Relaxed structures: amorphous Al56Zr39Ta5 oxide

A learned potential made each cell by melting and quenching, and DFT then relaxed it at 0 K.

A cell of the glass, with its volume free (Al20O63Ta2Zr14), relaxed in r2SCAN+rVV10:
99
Lattice="10.36 0 0 0 10.36 0 0 0 10.36" pbc="T T T"
Zr 4.587 5.586 0.056
Al 8.031 3.864 0.186
O 8.203 7.583 0.219
Zr 0.684 5.77 0.349
O 0.733 1.563 0.374
O 6.744 5.155 0.413
Al 4.377 9.204 0.441
O 3.482 0.548 0.477
O 8.344 2.076 0.564
O 6.157 9.355 0.715
O 5.869 2.044 0.868
O 2.894 3.067 0.967
Al 1.559 0.141 1.108
O 2.6 5.739 1.063
Al 9.314 8.65 1.271
Al 4.151 1.948 1.441
O 0.108 7.264 1.613
O 0.461 4.359 1.811
O 4.806 4.536 1.869
O 0.083 9.868 1.994
O 8.269 3.976 2.064
O 4.298 9.027 2.286
Ta 7.397 1.887 2.359
Al 6.203 8.925 2.521
O 8.048 8.88 2.495
Zr 6.549 5.121 2.633
Zr 2.855 4.504 2.688
O 6.016 7.038 2.719
O 2.134 0.422 2.821
O 6.38 0.542 3.141
O 9.185 1.769 3.199
O 4.007 2.312 3.187
Ta 10.061 3.479 3.289
Al 0.562 7.104 3.307
O 6.552 3.064 3.565
Al 3.13 9.262 3.559
O 1.522 3.053 3.732
Al 0.519 10.165 3.697
O 1.54 5.776 3.849
O 1.472 8.542 3.814
O 4.012 5.637 4.033
O 9.316 6.913 4.011
Al 2.604 1.652 4.247
Al 8.276 8.419 4.161
O 6.539 8.752 4.504
O 3.727 0.204 4.656
O 9.34 4.383 4.709
O 7 5.632 4.688
O 9.598 9.471 4.725
Zr 5.384 1.817 4.894
Zr 5.488 6.948 4.955
O 3.669 8.137 4.976
O 1.109 0.908 5.086
Al 8.596 5.916 5.398
Zr 2.656 6.29 5.615
O 3.582 2.535 5.676
O 8.317 7.794 6.022
O 7.972 1.075 6.147
Al 10.011 8.369 6.069
Al 4.077 9.559 6.132
O 6.133 3.141 6.35
O 0.67 6.926 6.292
O 5.432 0.381 6.372
O 4.604 5.67 6.378
O 2.207 4.67 6.716
O 10.288 3.116 6.796
O 5.36 8.311 6.782
Zr 7.07 9.665 6.852
Zr 0.807 1.175 7.083
Zr 8.204 2.762 7.113
O 8.684 5.31 7.135
Zr 4.282 3.81 7.182
O 0.167 9.483 7.327
O 2.732 10.13 7.252
Zr 0.414 4.978 7.595
O 3.052 7.378 7.592
O 7.525 8.336 8.34
O 9.54 1.496 8.369
Al 4.646 7.758 8.379
Zr 1.583 8.431 8.418
O 2.152 1.804 8.528
O 4.729 1.993 8.564
Al 3.584 0.658 8.676
O 6.996 0.371 8.789
O 5.772 6.403 8.768
O 7.286 3.206 8.939
O 0.498 6.775 8.924
O 3.884 4.45 9.035
O 4.478 9.504 8.967
Zr 7.751 6.391 9.093
O 1.151 4.214 9.327
Al 6.231 1.827 9.424
O 9.177 4.984 9.835
Al 7.431 9.271 9.84
Al 1.83 2.768 9.986
Al 9.523 1.107 10.057
O 1.674 9.29 10.148
O 4.057 7.523 10.19
O 9.032 9.844 10.309

A cell of the glass, with its volume free (Al20O63Ta2Zr14), relaxed in r2SCAN+rVV10:
99
Lattice="10.3826 0 0 0 10.3826 0 0 0 10.3826" pbc="T T T"
O 8.917 4.139 0.048
O 5.934 0.919 0.14
Al 2.926 3.897 0.088
Al 0.113 5.181 0.069
Zr 2.438 7.079 0.083
Al 7.623 10.356 0.076
O 4.432 7.462 0.432
O 2.193 9.079 0.564
Zr 4.489 9.696 0.591
O 0.671 1.061 0.711
O 6.751 9.015 0.885
Al 0.497 9.687 0.866
O 0.77 6.588 1.132
O 8.151 1.205 1.235
O 3.044 2.625 1.314
O 0.75 3.999 1.339
O 8.7 7.208 1.285
O 6.484 3.35 1.371
O 3.082 5.309 1.358
Zr 9.723 2.519 1.712
Al 6.437 1.575 1.831
O 4.92 0.588 2.309
O 0.308 8.877 2.448
O 6.583 5.829 2.529
Al 10.088 7.103 2.488
Zr 7.275 7.906 2.598
Al 1.696 4.845 2.728
Zr 4.569 5.981 2.686
O 8.671 3.907 2.783
Zr 3.555 1.965 3.016
O 5.313 7.981 2.959
Al 6.82 4.055 3.16
O 4.905 4.018 3.4
O 9.877 1.574 3.494
O 6.864 2.106 3.521
O 0.242 5.639 3.464
O 3.027 8.631 3.539
O 2.001 0.718 3.633
Al 1.497 9.388 3.681
O 2.032 3.368 3.762
O 8.818 7.227 3.792
O 2.874 5.677 3.854
O 7.916 9.629 3.858
Al 9.245 4.783 4.242
Zr 8.223 1.132 4.651
O 7.487 4.835 4.746
Zr 4.493 8.322 4.803
O 4.095 2.186 5.04
O 4.935 6.256 5.013
Zr 1.089 2.011 5.092
O 0.606 8.852 5.117
Zr 3.613 4.306 5.286
O 9.823 3.498 5.365
Zr 8.95 8.402 5.472
O 6.723 7.944 5.869
O 5.031 9.954 5.969
O 10.029 0.912 6.074
O 3.052 7.979 6.184
O 2.357 0.403 6.304
Al 3.995 0.983 6.282
O 7.645 2.344 6.315
Zr 6.637 5.865 6.251
O 8.858 6.54 6.303
O 2.092 3.115 6.421
O 8.006 10.105 6.378
O 5.39 4.185 6.492
Al 9.072 3.346 7.035
O 2.859 5.283 7.033
Zr 1.533 9.105 7.043
Al 6.209 2.814 7.175
Al 3.453 6.833 7.431
O 9.92 8.779 7.405
Zr 6.397 9.297 7.455
O 4.96 1.584 7.621
O 0.025 4.505 7.668
O 7.865 4.697 7.739
Al 9.291 5.818 7.81
O 5.15 6.836 7.839
Ta 9.406 0.366 7.861
Al 1.743 4.14 7.89
O 9.473 2.152 8.323
O 2.345 7.707 8.528
O 0.924 0.152 8.565
O 7.643 0.123 8.7
O 7.408 7.836 8.772
O 6.678 2.748 8.885
O 5.173 9.133 9.087
O 2.024 2.877 9.153
O 9.746 6.485 9.338
Al 4.902 1.946 9.413
Al 5.743 7.356 9.466
O 1.801 5.209 9.556
Al 1.814 1.25 9.7
O 3.527 0.764 9.834
O 4.559 3.657 9.773
Al 8.709 7.75 9.986
Ta 7.02 4.133 10.107
O 6.463 5.864 10.101
O 9.36 9.41 10.268

A cell of the glass, with its volume free (Al20O63Ta2Zr14), relaxed in r2SCAN+rVV10:
99
Lattice="10.4703 0 0 0 10.4703 0 0 0 10.4703" pbc="T T T"
Zr 9.513 10.344 0.129
Ta 9.594 6.501 0.206
O 3.358 5.939 0.331
O 0.959 6.901 0.415
Zr 9.123 3.182 0.547
Zr 4.263 4.141 0.673
O 5.659 5.86 0.781
O 7.672 9.791 0.756
Zr 4.215 10.178 1.028
Zr 1.725 1.889 1.146
O 8.654 5.186 1.324
Al 4.463 7.129 1.333
O 3.196 8.409 1.287
O 9.582 8.207 1.443
O 5.812 8.422 1.542
O 3.341 2.843 1.809
Al 6.941 5.241 1.77
O 10.362 0.57 1.865
O 0.344 3.303 1.971
Zr 1.244 8.84 1.974
O 2.457 0.171 2.137
O 8.143 2.457 2.122
O 5.936 3.795 2.121
Zr 7.654 8.844 2.626
O 5.115 0.501 2.788
O 7.232 6.505 3.007
Zr 6.503 2.073 3.142
O 4.285 6.743 3.16
O 8.032 0.175 3.39
O 1.486 7.473 3.364
Al 9.707 0.75 3.515
Al 0.31 3.641 3.7
Al 5.793 6.922 3.997
O 9.088 8.143 4.032
O 0.477 9.972 4.122
O 1.882 3.75 4.339
Al 2.939 7.276 4.27
Al 4.388 0.069 4.374
O 9.445 4.695 4.447
O 6.362 8.55 4.388
O 10.011 2.186 4.489
O 3.332 9.081 4.576
O 7.365 2.47 4.909
O 4.851 2.877 4.852
Zr 8.514 6.473 4.856
O 2.957 1.071 4.981
Al 3.104 2.863 5.139
Al 1.962 10.124 5.139
O 6.38 5.897 5.293
O 5.735 0.436 5.442
Al 10.181 8.813 5.389
O 3.063 6.336 5.705
O 10.313 7.092 5.94
Zr 8.889 3.284 5.981
O 8.922 9.93 6.039
Al 5.985 2.227 6.077
Zr 6.868 9.472 6.391
O 7.823 7.542 6.525
O 1.099 9.417 6.49
O 2.88 3.447 6.905
Al 5.959 6.531 6.882
Al 3.182 5.211 6.992
O 5.236 8.148 6.976
O 10.108 4.586 7.097
O 6.976 3.446 7.215
Al 9.129 0.529 7.424
O 9.752 2.15 7.355
Al 0.257 6.196 7.367
O 7.404 0.851 7.495
O 5.221 1.756 7.6
O 4.792 5.402 7.663
O 3.49 10.287 7.783
O 1.59 1.47 8
O 1.794 5.618 8.187
O 7.06 6.022 8.202
Al 4.178 8.753 8.237
Al 8.098 7.425 8.345
Zr 3.504 1.873 8.545
Zr 0.763 3.339 8.517
Al 6.237 4.54 8.52
O 7.278 8.985 8.521
Zr 1.553 9.911 8.535
O 9.93 10.061 8.6
O 9.815 7.018 8.669
O 2.623 8.028 8.717
Ta 6.664 1.938 9.077
O 5.051 3.418 9.391
Al 2.211 6.624 9.696
O 2.456 3.318 9.807
O 7.388 3.691 9.776
O 4.955 8.854 9.791
O 8.319 1.425 9.899
O 10.168 4.671 9.865
O 0.181 2.027 10.138
O 2.948 0.709 10.185
O 7.875 7.298 10.233
Al 6.661 8.701 10.244
O 5.601 1.009 10.283
O 0.945 9.526 10.45

A cell of the glass, with its volume free (Al21O64TaZr15), relaxed in r2SCAN+rVV10:
101
Lattice="10.5815 0 0 0 10.5815 0 0 0 10.5815" pbc="T T T"
O 8.383 3.696 0.147
O 0.326 7.178 0.127
Zr 6.44 7.788 0.127
Zr 9.527 1.877 0.199
O 1.988 3.961 0.205
O 6.775 9.807 0.158
Al 10.003 8.877 0.267
O 5.196 2.82 0.537
O 1.164 9.335 0.847
O 9.415 10.48 0.872
Al 1.781 0.346 1.054
O 2.892 6.303 1.073
O 8.561 8.128 1.11
O 3.517 0.451 1.263
Al 5.136 4.528 1.279
O 6.047 6.098 1.351
O 9.429 5.676 1.505
O 8.036 1.749 1.735
Al 6.347 2.188 1.658
O 10.336 3.105 1.692
Zr 1.971 7.72 1.866
Zr 1.792 3.171 2.084
O 5.819 0.624 2.192
Zr 8.507 4.077 2.234
Zr 7.728 9.988 2.157
O 6.5 3.804 2.375
O 6.232 8.433 2.366
O 3.724 4.231 2.451
Al 9.224 7.204 2.533
O 1.331 1.148 2.57
Al 6.375 6.756 2.949
Al 4.291 0.262 3.02
O 0.372 7.275 3.019
O 3.043 9.439 3.234
O 7.981 6.234 3.489
O 8.76 8.684 3.574
O 1.192 4.165 3.667
Al 3.593 5.293 3.861
O 2.668 6.863 3.869
O 3.426 1.599 4.025
O 5.056 6.297 3.972
O 8.913 3.261 4.143
O 7.682 0.388 4.237
Zr 1.699 0.314 4.403
Zr 4.357 8.259 4.579
O 5.088 10.218 4.569
Al 0.048 3.35 4.691
Al 1.117 7.192 4.749
O 5.911 2.835 4.758
Ta 7.552 2.105 5.046
O 6.377 8.237 5.135
O 0.387 1.694 5.159
O 1.084 8.956 5.158
Al 4.235 2.62 5.291
O 3.522 4.263 5.332
Zr 8.291 7.61 5.376
O 10.137 6.695 5.483
Al 6.654 10.012 5.512
O 2.539 0.169 6.25
O 0.06 3.944 6.341
O 1.801 6.109 6.273
O 3.736 8.212 6.364
O 6.716 0.92 6.507
O 7.747 6.054 6.527
O 8.394 2.625 6.677
Al 0.165 5.62 6.731
O 8.079 9.25 6.659
Al 1.3 9.604 6.798
Al 3.109 5.077 6.915
O 4.26 2.242 6.999
O 10.424 10.554 7.069
Zr 10.338 2.065 7.349
O 4.594 5.853 7.423
Al 3.247 0.973 7.712
O 1.616 1.791 7.887
Al 7.209 1.892 7.969
Zr 6.546 5.761 7.988
Al 9.062 9.929 7.977
O 6.573 3.657 8.173
O 1.733 8.762 8.196
O 2.777 4.141 8.447
O 10.456 6.123 8.355
Zr 3.919 8.011 8.363
O 4.106 10.107 8.407
O 8.737 1.046 8.686
O 5.968 7.653 8.679
Al 0.83 7.505 9.02
Zr 4.783 3.149 9.064
O 2.486 6.693 9.082
O 9.789 8.808 9.095
O 6.029 1.384 9.179
O 10.434 3.272 9.153
Al 1.746 2.772 9.4
O 3.405 1.7 9.465
O 7.806 6.174 9.64
O 4.652 4.97 10.123
Zr 9.523 5.313 10.08
Al 2.913 5.357 10.12
Zr 4.868 0.047 10.277
O 4.465 8.57 10.482
O 1.023 1.495 10.568

A cell of the glass, with its volume free (Al20O63Ta2Zr14), relaxed in r2SCAN+rVV10:
99
Lattice="10.4937 0 0 0 10.4937 0 0 0 10.4937" pbc="T T T"
O 3.616 3.852 0.029
O 6.193 4.312 0.04
O 8.293 7.665 0.129
O 9.381 10.038 0.094
O 0.043 2.333 0.414
O 8.816 5.045 0.642
Al 9.142 1.271 0.675
Al 0.003 5.633 0.795
O 0.404 7.388 0.924
Zr 1.819 3.314 0.997
O 3.32 6.801 1.145
O 4.093 1.152 1.198
Al 5.791 1.846 1.465
Zr 4.578 5.061 1.462
O 7.718 2.089 1.605
Zr 9.324 8.603 1.632
O 2.713 9.268 1.866
Zr 7.55 4.224 2.03
O 6.392 5.956 2.056
O 0.635 4.743 2.203
O 1.674 1.495 2.283
O 5.626 3.397 2.311
O 9.296 0.262 2.403
Al 3.066 0.423 2.383
O 2.999 4.077 2.451
Al 3.553 7.78 2.636
O 6.216 0.608 2.677
O 5.158 8.491 2.925
O 7.852 8.122 3.013
O 9.424 2.511 3.35
Al 6.36 7.195 3.306
O 8.392 5.033 3.542
O 4.206 6.1 3.451
Ta 7.86 1.177 3.589
O 10.15 8.648 3.632
Zr 1.971 5.398 3.672
O 2.164 7.445 3.725
Zr 0.435 1.16 3.805
O 3.952 0.622 3.868
Al 5.409 9.984 3.89
Al 8.596 8.965 4.493
Al 1.072 8.464 4.602
O 7.116 10.048 4.568
O 1.667 10.145 4.585
O 7.41 2.526 4.829
Zr 9.517 4.005 4.785
O 0.273 5.548 4.916
O 9.319 0.362 5.011
O 0.84 2.759 4.997
O 6.099 6.848 5.09
O 3.024 4.56 5.171
Al 4.593 5.642 5.172
O 4.551 9.376 5.347
Al 3.197 0.079 5.45
O 5.613 4.258 5.596
O 8.531 7.917 5.871
O 8.355 5.015 6.192
O 0.86 7.877 6.222
O 2.866 1.497 6.439
O 3.706 6.676 6.407
Al 6.936 7.474 6.539
Zr 2.152 3.355 6.554
Ta 7.02 3.607 6.567
Al 4.106 8.365 6.676
Al 9.482 0.868 6.758
O 9.122 2.644 6.881
Zr 9.885 6.416 6.979
O 2.825 9.528 7.065
O 0.487 0.085 7.261
O 1.124 5.171 7.316
O 5.62 8.264 7.519
O 8.259 0.05 7.705
O 6.285 2.128 7.654
Al 2.701 5.916 7.705
Al 1.206 8.894 7.694
O 3.565 4.335 7.854
Al 2.055 0.808 8.088
O 6.448 4.65 8.092
O 7.83 7.156 8.052
O 1.146 2.442 8.201
O 10.323 7.939 8.419
O 9.242 5.132 8.602
O 2.472 7.318 8.714
Al 7.135 1.008 8.822
O 3.526 1.488 8.93
Zr 10.035 3.329 9.043
Zr 4.971 3.385 9.045
Zr 8.674 8.939 8.999
Al 5.583 8.455 9.313
O 1.67 9.863 9.329
O 6.734 9.79 9.459
O 8.495 1.942 9.562
Zr 7.413 5.846 9.684
O 5.708 6.858 9.922
O 4.184 9.276 9.974
Al 4.355 0.52 10.076
O 5.853 1.586 10.116
O 0.914 4.623 10.16
Zr 2.287 8.302 10.472

A cell of the glass, with its volume free (Al20O63Ta2Zr14), relaxed in r2SCAN+rVV10:
99
Lattice="10.5063 0 0 0 10.5063 0 0 0 10.5063" pbc="T T T"
Al 10.029 6.534 0.013
O 0.598 7.968 0.082
O 7.418 4.677 0.487
Al 2.476 7.977 0.473
O 4.491 0.603 0.59
Zr 6.76 6.789 0.605
O 5.138 5.606 0.722
O 10.13 0.227 0.767
O 6.973 2.034 0.891
O 3.648 3.44 1.11
O 0.211 5.208 1.062
O 1.341 2.065 1.219
O 4.223 8.184 1.179
O 8.749 6.595 1.417
Zr 8.179 0.48 1.483
O 2.176 9.626 1.467
Zr 5.715 3.705 1.598
Al 3.988 9.874 1.688
Zr 9.043 4.2 1.793
O 2.574 6.592 1.772
Al 1.144 0.445 2.028
O 8.013 9.051 1.971
Al 4.35 6.509 2.07
Al 2.546 2.774 2.319
O 6.05 7.174 2.538
O 9.401 2.355 2.556
Al 8.921 7.779 2.696
Zr 1.149 5.905 2.946
O 5.246 10.036 2.947
O 2.542 1.175 3.103
O 7.318 4.355 3.134
O 4.715 4.938 3.148
O 5.222 2.436 3.194
O 0.121 7.784 3.166
O 10.461 10.495 3.346
O 1.913 3.977 3.435
O 7.578 0.807 3.474
O 9.843 5.04 3.541
Al 5.87 8.517 3.654
Al 5.854 0.931 4.027
O 8.261 7.265 4.231
Zr 9.342 1.412 4.313
Al 0.532 9.052 4.308
O 2.233 6.252 4.567
O 2.154 9.452 4.614
Ta 5.206 3.858 4.725
Zr 8.29 5.31 4.775
O 4.643 7.963 4.824
O 6.919 9.167 4.943
Zr 2.75 0.755 5.125
Al 2.54 4.478 5.1
O 3.544 2.893 5.205
O 4.691 0.277 5.336
O 0.691 1.635 5.435
O 6.284 2.194 5.399
O 9.231 3.513 5.64
O 4.132 5.219 5.656
O 9.916 9.183 5.712
O 6.684 4.562 5.822
Al 3.505 6.961 5.789
Al 8.307 8.269 5.816
O 8.702 1.034 6.268
Al 0.273 3.062 6.415
O 1.424 4.318 6.487
O 8.671 6.567 6.537
Zr 5.473 9.215 6.47
Zr 7.609 2.755 6.806
O 2.104 7.042 6.931
O 2.077 0.098 7.014
Zr 10.472 0.167 7.238
O 4.505 7.653 7.288
O 7.362 8.821 7.3
O 10.388 2.197 7.892
O 3.742 4.663 8.224
Zr 1.881 5.696 8.234
Al 8.766 5.937 8.158
O 4.89 10.312 8.151
O 7.962 4.376 8.272
Al 2.952 0.057 8.584
O 7.269 1.944 8.577
O 9.513 9.514 8.698
O 3.498 1.759 8.883
O 10.39 5.809 8.871
Al 4.266 7.797 9.038
Al 7.725 8.803 9.014
O 1.15 0.326 9.24
O 8.408 7.139 9.513
O 3.069 9.067 9.486
Ta 3.643 3.471 9.593
O 1.698 3.765 9.562
O 6.009 7.87 9.559
Zr 5.739 0.937 9.678
Al 7.533 3.35 9.731
O 2.981 6.678 9.682
Zr 0.444 2.267 9.927
O 5.577 3.231 9.87
Al 0.168 9.583 10.047
O 7.311 10.163 10.139
O 9.209 3.016 10.423
